Relaxed structures: amorphous Zr47Hf27Pb26 oxide

A learned potential made each cell by melting and quenching, and DFT then relaxed it at 0 K.

A cell of the glass, with its volume free (Hf10O63Pb9Zr17), relaxed in r2SCAN+rVV10:
99
Lattice="11.2047 0 0 0 11.2047 0 0 0 11.2047" pbc="T T T"
O 3.758 4.718 0.005
O 5.388 1.332 0.153
Zr 7.025 2.598 0.183
Pb 10.62 2.57 0.152
O 8.854 3.862 0.184
O 8.486 1.159 0.275
O 0.781 4.544 0.263
O 7.29 6.959 0.419
O 11.024 8.301 0.437
Zr 5.238 5.96 0.592
O 4.979 8.324 0.609
O 9.308 10.127 0.746
Zr 5.137 10.515 0.706
Pb 1.271 10.027 0.792
Zr 9.02 8.039 0.949
O 6.341 4.404 1.029
Zr 0.563 6.417 1.263
O 2.012 7.967 1.603
O 7.319 2.404 2.245
O 3.722 10.205 2.272
Pb 8.224 4.78 2.371
O 4.466 6.196 2.422
Zr 8.324 10.797 2.406
O 6.275 10.888 2.43
O 10.048 7.039 2.452
Zr 3.806 8.071 2.606
O 7.985 8.777 2.552
O 1.281 5.47 2.815
Pb 4.093 3.923 3.244
O 9.721 10.002 3.843
O 8.51 0.897 4.028
O 7.709 6.406 3.985
Hf 4.701 10.828 3.99
O 5.066 1.578 4.131
O 5.075 8.784 4.071
Zr 6.913 2.276 4.219
O 6.164 4.23 4.183
Zr 9.058 7.907 4.235
O 2.642 7.738 4.333
Pb 0.897 9.663 4.28
Pb 10.582 2.938 4.601
Zr 1.412 6.158 4.666
O 2.861 11.119 4.808
O 2.958 4.766 5.038
O 10.703 5.08 5.015
O 11.038 7.623 5.066
O 8.381 3.42 5.208
Hf 7.36 5.218 5.614
O 8.089 9.247 5.688
Hf 9.057 11.064 5.7
Pb 4.408 8.059 6.081
O 5.109 10.596 6.077
O 11.001 10.621 6.087
O 8.713 6.888 6.178
O 7.227 1.077 6.276
O 0.737 3.006 6.395
Zr 3.269 0.343 6.737
O 9.703 1.663 6.743
O 3.521 2.297 6.711
O 5.956 6.262 6.661
O 1.342 5.882 6.775
Hf 10.488 6.02 6.777
Zr 2.514 3.976 6.854
O 6.396 3.729 6.961
O 2.354 9.603 7.248
O 8.863 4.654 7.362
Hf 8.036 2.672 7.548
Hf 8.319 8.341 7.573
Hf 6.387 11.004 7.671
O 10.46 8.218 7.779
O 8.511 10.415 7.823
Zr 0.527 10.147 7.915
O 1.581 0.728 8
Hf 0.046 2.099 8.058
O 6.384 8.932 8.121
O 3.736 4.803 8.344
Hf 5.727 5.153 8.311
O 4.594 0.273 8.439
O 1.443 3.398 8.84
O 10.708 5.724 8.785
O 7.697 6.63 8.816
O 7.379 1.213 8.959
O 9.747 3.018 9.121
O 10.545 0.301 9.217
Pb 3.246 8.687 9.377
O 7.007 3.955 9.491
Zr 8.917 5.001 9.629
Zr 10.965 7.561 9.705
O 1.054 9.258 9.678
O 5.246 6.596 9.764
O 8.78 8.69 9.847
Pb 3.554 1.511 9.966
Zr 2.19 4.863 10.045
Zr 8.711 10.939 10.008
Hf 6.632 8.073 10.07
O 1.624 6.769 10.268
O 6.68 10.083 10.579
O 3.361 10.573 10.795
O 9.857 6.329 11.024

A cell of the glass, with its volume free (Hf10O64Pb10Zr17), relaxed in r2SCAN+rVV10:
101
Lattice="11.3398 0 0 0 11.3398 0 0 0 11.3398" pbc="T T T"
O 0.762 1.449 0.045
Zr 8.1 11.276 0.044
O 7.718 3.874 0.083
Zr 11.337 5.73 0.37
O 6.536 9.961 0.374
Zr 7.975 5.939 0.502
O 2.73 7.975 0.647
Pb 4.014 10.9 0.551
O 9.842 10.586 0.916
O 1.768 5.193 1.114
O 1.818 10.447 1.063
O 8.182 7.863 1.182
Hf 9.025 2.908 1.394
O 9.857 4.833 1.531
Hf 3.48 6.219 1.503
O 0.06 7.558 1.479
Hf 0.213 0.272 1.574
O 7.838 1.2 1.733
O 5.41 7.008 1.867
Zr 6.407 8.798 2.103
Hf 1.605 8.832 2.225
O 10.621 2.013 2.297
Zr 9.726 8.57 2.357
O 4.583 9.656 2.391
O 7.397 5.442 2.537
Pb 6.022 2.515 2.82
O 4.213 4.782 2.751
O 11.244 9.802 2.886
O 2.754 7.409 3.127
O 1.275 0.904 3.246
O 8.079 9.516 3.213
O 8.453 3.179 3.316
O 1.597 4.239 3.639
O 9.678 7.021 3.746
O 3.927 1.794 3.756
Zr 5.777 5.965 3.758
Zr 0.347 2.654 3.991
O 2.314 9.81 3.977
Pb 8.699 0.753 4.059
Zr 8.783 5.064 4.08
O 6.005 8.144 4.122
Hf 3.412 3.672 4.345
Zr 3.985 8.688 4.446
Hf 2.718 0.386 4.624
Pb 0.742 6.219 4.723
O 5.487 4.056 4.769
O 6.718 1.615 4.868
O 10.652 4.434 4.904
O 4.17 6.586 4.989
O 7.322 5.999 5.108
O 4.518 10.704 5.085
O 1.962 2.258 5.309
Pb 8.018 8.346 5.325
O 10.507 1.889 5.44
O 8.301 3.81 5.946
Zr 5.908 0.33 6.175
O 3.003 4.327 6.185
O 7.324 10.396 6.227
O 3.547 8.589 6.521
Zr 6.411 3.621 6.62
O 2.394 0.193 6.678
Hf 10.058 3.368 6.758
O 4.597 2.173 6.941
Zr 3.578 6.277 6.864
O 1.594 6.334 7.144
Zr 2.563 2.556 7.338
O 5.233 5.124 7.357
Pb 9.479 10.787 7.542
O 10.403 5.192 7.663
O 6.812 1.871 7.8
Zr 3.154 10.089 7.832
O 0.563 2.969 7.872
O 10.011 8.638 8.034
O 5.083 10.939 8.053
Pb 8.815 6.659 8.407
O 9.394 2.464 8.45
O 7.28 4.426 8.546
Hf 0.861 5.116 8.602
O 4.265 7.002 8.695
O 2.714 4.237 8.753
O 1.812 9.013 8.831
Hf 5.07 1.485 8.978
O 11.178 0.084 9.055
O 3.063 1.455 9.073
Hf 5.374 5.302 9.411
Pb 6.36 9.143 9.43
Zr 7.71 2.768 9.628
O 8.398 10.502 9.557
Zr 11.082 1.906 9.708
O 5.278 3.321 9.802
Pb 11.05 9.223 9.901
O 1.065 6.582 9.999
Zr 2.883 7.705 10.022
O 4.045 9.484 10.001
O 6.591 1.128 10.347
O 0.275 4.035 10.368
O 6.697 6.448 10.384
O 9.575 6.26 10.585
O 9.297 1.816 10.911
O 3.965 5.763 10.918
Pb 2.64 3.385 11.013

A cell of the glass, with its volume free (Hf10O63Pb9Zr17), relaxed in r2SCAN+rVV10:
99
Lattice="11.1606 0 0 0 11.1606 0 0 0 11.1606" pbc="T T T"
O 0.759 8.974 0.061
O 9.199 2.663 0.2
O 10.534 0.523 0.426
O 5.638 1.052 0.402
O 1.649 1.865 0.518
O 10.463 6.799 0.591
Zr 3.749 1.862 0.76
O 0.374 4.252 0.971
O 8.908 8.994 1.059
Hf 8.377 7.058 1.221
O 3.134 3.852 1.257
O 8.705 4.967 1.317
Pb 5.186 5.348 1.446
Pb 2.964 8.728 1.367
Zr 10.932 2.323 1.459
Pb 8.252 0.029 1.732
O 5.628 9.544 1.652
Zr 10.785 8.916 1.932
O 1.014 10.5 2.11
O 3.87 6.887 2.313
Hf 11.098 5.698 2.381
O 6.842 7.027 2.494
O 1.019 7.517 2.589
O 3.607 1.634 2.74
O 9.556 2.063 2.919
O 9.677 7.109 2.967
Pb 8.021 3.681 3.051
O 0.943 2.444 3.309
O 9.771 10.128 3.348
Zr 2.858 3.494 3.406
O 4.77 4.241 3.407
O 1.671 5.207 3.457
Zr 6.243 8.683 3.483
O 10.089 4.525 3.781
Zr 2.639 7.015 3.88
O 6.976 10.68 3.853
Pb 1.983 11.125 4.033
O 4.588 8.423 4.537
Pb 5.286 0.816 4.654
O 7.771 8.454 4.824
Zr 10.634 2.53 4.874
Zr 8.715 10.24 5.046
O 2.019 8.588 5.074
Pb 9.212 6.342 5.2
O 9.096 1.203 5.305
O 6.541 2.538 5.431
O 3.17 3.613 5.485
Pb 5.29 4.661 5.495
O 3.404 6.245 5.53
O 0.614 0.939 5.569
O 0.42 6.406 5.839
O 10.396 9.573 6.171
O 0.598 3.651 6.311
O 9.166 3.677 6.341
Zr 3.738 8.668 6.408
O 4.47 10.506 6.465
Zr 2.04 5.092 6.62
Hf 0.645 8.182 6.745
Zr 7.918 2.089 6.773
O 7.573 11.131 6.919
O 1.815 9.896 7.267
Zr 0.152 11.111 7.319
O 2.342 7.343 7.575
O 10.293 1.741 7.687
O 7.913 8.195 7.849
O 4.926 7.759 7.904
Pb 3.814 0.76 8.044
Hf 10.545 3.76 7.97
O 3.584 5.007 8.038
O 5.839 2.39 8.148
O 6.795 5.178 8.249
O 0.968 5.013 8.524
O 10.947 7.851 8.523
Hf 7.778 10.025 8.591
O 9.698 10.59 8.631
Hf 6.68 7.096 8.92
O 8.39 2.666 8.958
Zr 5.177 4.216 8.957
O 5.722 11.104 9.127
O 0.781 0.394 9.267
O 9.731 5.18 9.306
Zr 3.436 6.961 9.261
Hf 9.893 1.244 9.738
O 0.162 2.91 9.739
Hf 6.649 1.654 9.912
Hf 0.034 6.535 9.869
O 3.611 3.009 10.039
O 5.022 6.021 10.031
O 6.685 8.882 10.061
O 8.055 0.291 10.234
O 3.838 8.594 10.401
Hf 8.328 4.349 10.531
O 1.978 6.082 10.53
O 6.422 3.583 10.617
Zr 1.795 3.885 10.57
O 7.694 6.381 10.602
Zr 5.264 10.038 10.911
Zr 1.261 10.911 11.072
O 3.336 11.117 11.056

A cell of the glass, with its volume free (Hf9O62Pb10Zr17), relaxed in r2SCAN+rVV10:
98
Lattice="11.4406 0 0 0 11.4406 0 0 0 11.4406" pbc="T T T"
O 8.584 7.54 0.074
O 6.836 9.517 0.067
O 9.129 0.945 0.233
Zr 7.832 5.506 0.218
Hf 5.856 11.272 0.59
O 6.037 4.501 0.855
O 9.502 5.081 1.146
O 4.972 1.79 1.205
Pb 2.797 2.627 1.425
Pb 10.733 3.12 1.359
O 1.239 7.669 1.564
Zr 10.88 6.645 1.661
Zr 7.736 8.587 1.743
O 0.865 4.985 1.753
O 6.94 6.693 1.794
O 3.861 7.196 1.936
O 9.155 10.021 2.06
O 6.997 0.47 2.221
Zr 5.211 5.751 2.242
O 5.563 9.827 2.216
Hf 9.12 0.606 2.269
O 3.562 4.506 2.443
O 2.409 10.644 2.42
O 11.126 0.824 2.741
O 8.866 2.559 2.741
O 9.512 7.732 2.687
Zr 3.656 9.164 2.776
Hf 2.146 6.046 2.897
Pb 6.645 2.688 3.056
O 0.259 6.499 3.665
Zr 1.136 11.42 3.706
O 7.391 8.888 3.883
O 2.548 7.96 4.029
Hf 6.399 10.802 4.019
O 5.518 5.592 4.158
Hf 9.356 9.363 4.217
O 8.549 11.29 4.228
O 11.43 9.82 4.254
O 4.429 10.008 4.441
O 5.961 1.223 4.631
O 2.316 5.195 4.77
Hf 0.723 8.017 4.842
O 1.943 1.289 4.945
Pb 4.019 3.864 4.944
O 10.093 7.766 5.325
Pb 7.021 6.713 5.368
O 6.333 10.434 6.109
O 5.254 7.817 6.245
O 2.207 10.205 6.228
Pb 0.818 4.341 6.411
O 9.249 9.908 6.399
Zr 4.342 9.709 6.467
Pb 9.627 0.949 6.639
O 0.882 7.693 6.761
Zr 2.295 0.999 6.947
Pb 5.927 1.628 6.932
O 2.979 3.133 6.996
O 6.2 5.526 7.245
O 4.181 0.191 7.305
O 0.443 2.022 7.273
Zr 10.123 7.722 7.34
Hf 7.63 9.972 7.599
O 10.603 5.805 7.823
O 8.207 7.852 7.941
O 7.701 0.535 8.001
O 3.445 8.54 7.981
Zr 1.525 9.233 8.005
O 8.318 3.076 8.105
Zr 5.005 7.055 8.139
O 1.323 11.252 8.425
O 3.522 5.758 8.543
O 11.023 8.924 8.639
O 5.994 9.01 8.603
Zr 7.205 4.568 8.686
O 10.166 0.758 9.034
Zr 3.239 3.836 8.953
O 2.616 1.723 9.142
O 5.375 3.502 9.075
O 1.093 4.062 9.151
Zr 0.396 1.976 9.328
O 8.485 9.933 9.481
Hf 10.726 5.1 9.664
O 8.736 5.569 9.749
Zr 8.479 1.701 9.849
O 6.278 6.465 9.853
Zr 7.432 8.258 9.959
O 1.851 9.39 10.129
O 10.302 3.139 10.197
Zr 2.456 11.33 10.278
Pb 10.432 10.286 10.544
O 6.525 1.12 10.565
O 7.544 3.537 10.643
O 11.366 6.475 10.914
O 0.952 0.897 11.045
O 3.586 3.555 10.996
Pb 2.132 7.259 11
Hf 5.578 2.939 11.064
O 4.045 10.946 11.371

A cell of the glass, with its volume free (Hf10O63Pb9Zr17), relaxed in r2SCAN+rVV10:
99
Lattice="11.0947 0 0 0 11.0947 0 0 0 11.0947" pbc="T T T"
O 7.438 1.49 0.046
O 9.926 2.454 0.069
O 4.989 6.921 0.22
Hf 1.124 8.43 0.45
Zr 3.537 10.636 0.356
O 9.785 10.947 0.643
Pb 10.718 4.718 0.701
O 5.674 10.652 0.687
O 1.503 10.397 0.846
O 3.476 1.447 1.146
O 3.855 4.309 1.128
O 2.508 7.009 1.133
O 7.278 5.103 1.221
Pb 8.551 8.943 1.169
O 1.377 3.568 1.297
Zr 8.94 1.469 1.641
O 10.734 8.039 1.695
Zr 4.41 7.514 2.035
O 3.938 9.511 2.089
Pb 5.118 2.612 2.239
O 6.317 8.257 2.428
O 9.743 3.732 2.527
O 7.866 10.746 2.574
Zr 2.486 4.707 2.778
O 0.627 5.762 2.819
Zr 5.846 10.271 2.814
Pb 1.385 0.921 2.904
Hf 7.863 4.395 2.944
O 7.624 2.364 3.016
O 10.081 0.967 3.244
O 4.237 5.945 3.254
Zr 11.05 7.811 3.737
O 1.233 3.283 3.802
O 9.017 8.617 3.825
O 3.735 3.377 4.009
O 5.37 0.871 4.079
Hf 10.796 4.642 4.243
O 1.94 8.046 4.155
O 8.882 5.489 4.261
O 0.096 9.836 4.323
Hf 9.284 10.617 4.319
O 6.405 4.151 4.353
O 2.722 10.852 4.532
O 5.501 9.385 4.627
Pb 7.141 7.671 4.736
Hf 6.908 2.106 5.019
O 2.36 5.226 5.013
Zr 4.646 5.031 5.179
O 7.587 0.211 5.277
O 0.033 6.473 5.25
O 0.853 1.308 5.642
Zr 2.2 3.008 5.681
O 4.248 6.96 5.735
Hf 4.434 10.739 5.696
O 8.738 2.728 5.84
Zr 2.193 7.124 5.843
Zr 1.321 10.384 5.888
O 0.134 3.804 6.029
O 9.811 0.001 6.341
O 3.45 1.345 6.544
O 5.992 2.626 6.646
Pb 8.357 4.92 6.709
O 3.12 9.46 6.708
O 3.671 4.092 6.784
O 6.038 5.347 6.842
O 0.768 8.468 6.836
O 7.997 8.685 6.759
Zr 10.44 1.972 6.903
O 5.778 10.592 7.244
Zr 7.77 10.629 7.251
Pb 5.227 7.577 7.667
O 1.432 2.671 7.781
Hf 5.25 3.81 8.08
O 2.902 7.104 8.137
O 1.437 10.878 8.14
Pb 0.666 4.86 8.166
O 9.731 3.629 8.343
Hf 2.841 1.264 8.436
O 7.358 1.271 8.521
Zr 1.732 8.816 8.567
Pb 9.134 8.023 8.664
O 9.972 1.069 8.797
O 4.015 2.747 9.332
O 4.791 5.495 9.273
O 7.66 9.836 9.322
O 6.953 3.943 9.421
O 4.271 0.132 9.585
Zr 8.522 2.518 9.607
O 7.613 6.823 9.698
Zr 6.351 0.134 9.937
O 1.104 7.185 9.925
O 0.123 9.422 9.906
O 2.106 4.712 10.013
O 1.726 1.452 10.245
Zr 3.13 6.439 10.194
Zr 0.015 0.316 10.293
O 2.988 8.886 10.328
Hf 6.438 5.634 10.567
Hf 2.78 3.079 11.041

A cell of the glass, with its volume free (Hf10O64Pb10Zr17), relaxed in r2SCAN+rVV10:
101
Lattice="11.4371 0 0 0 11.4371 0 0 0 11.4371" pbc="T T T"
O 10.578 8.832 0.391
Zr 5.888 4.484 0.532
Zr 5.73 0.6 0.6
O 6.626 2.465 0.559
O 7.062 6.284 0.74
O 4.055 10.615 0.72
Hf 6.44 8.26 0.758
O 1.402 0.149 0.911
O 4.036 3.311 0.954
O 4.228 5.878 1.076
Zr 3.331 7.786 1.078
Hf 2.658 4.673 1.542
O 1.707 6.535 1.542
O 6.474 10.244 1.486
O 9.908 2.122 1.58
Zr 11.064 0.214 1.734
O 9.699 6.536 1.67
O 9.216 10.505 1.715
O 5.053 8.208 2.254
O 7.93 8.207 2.396
Hf 10.125 8.498 2.358
O 0.741 4.058 2.492
O 2.717 9.053 2.529
O 5.324 0.858 2.574
O 6.394 4.589 2.559
Hf 7.973 5.966 2.717
Zr 4.425 10.199 2.709
Pb 7.382 2.459 2.975
O 9.007 4.294 3.026
O 11.378 10.121 3.121
Hf 7.676 10.169 3.209
Pb 2.332 1.817 3.391
Zr 10.593 3.173 3.412
O 2.915 5.059 3.536
O 11.223 1.133 3.602
O 11.373 7.545 3.615
Zr 0.984 5.855 3.77
O 8.443 0.346 4.144
O 5.92 10.18 4.216
O 3.393 11.299 4.168
O 9.235 9.305 4.259
Pb 4.918 4.904 4.493
O 7.693 6.468 4.605
Pb 1.718 9.134 4.604
O 4.008 2.79 4.768
O 11.09 4.752 4.824
Zr 10.279 10.974 4.879
O 6.53 2.315 5.047
Zr 5.026 0.844 5.091
O 9.673 2.518 5.324
O 1.302 2.662 5.36
O 1.785 6.767 5.393
Pb 6.075 7.84 5.772
Pb 9.541 6.99 5.907
Zr 8.04 1.46 6.137
O 11.434 9.927 6.254
O 6.369 0.141 6.461
Zr 2.9 3.1 6.531
Hf 11.102 3.479 6.545
O 3.729 5.077 6.611
O 9.174 11.274 6.608
O 3.809 1.189 6.713
O 7.917 8.244 6.84
Hf 1.799 6.43 7.344
O 1.269 4.454 7.357
O 9.737 4.607 7.532
O 11.382 1.788 7.595
O 2.292 8.552 7.699
O 7.696 2.221 7.951
O 6.711 4.978 7.962
O 5.103 7.379 8.041
Pb 7.859 10.037 8.031
O 0.102 7.267 8.093
Zr 0.368 9.317 8.104
Zr 4.799 5.34 8.347
Pb 5.23 0.857 8.438
O 3.741 3.246 8.442
Zr 8.265 3.951 8.676
O 2.918 6.314 9.073
O 9.988 9.825 9.094
Zr 3.771 8.41 9.201
O 3.925 10.412 9.282
Zr 11.428 1.207 9.432
O 1.066 10.803 9.366
O 9.82 2.587 9.75
O 1.783 1.73 10.11
O 4.942 4.502 10.208
Hf 3.3 3.112 10.4
Pb 0.934 6.505 10.648
O 7.945 4.128 10.741
Hf 2.642 11.238 10.75
O 4.19 1.255 10.751
O 2.327 8.483 10.799
O 7.869 8.656 10.803
Pb 9.064 6.543 10.942
O 7.674 0.306 11.043
O 4.901 8.047 10.96
Hf 9.257 10.102 10.995
O 10.325 0.443 11.1
O 1.918 4.383 11.089
Zr 8.725 2.092 11.341
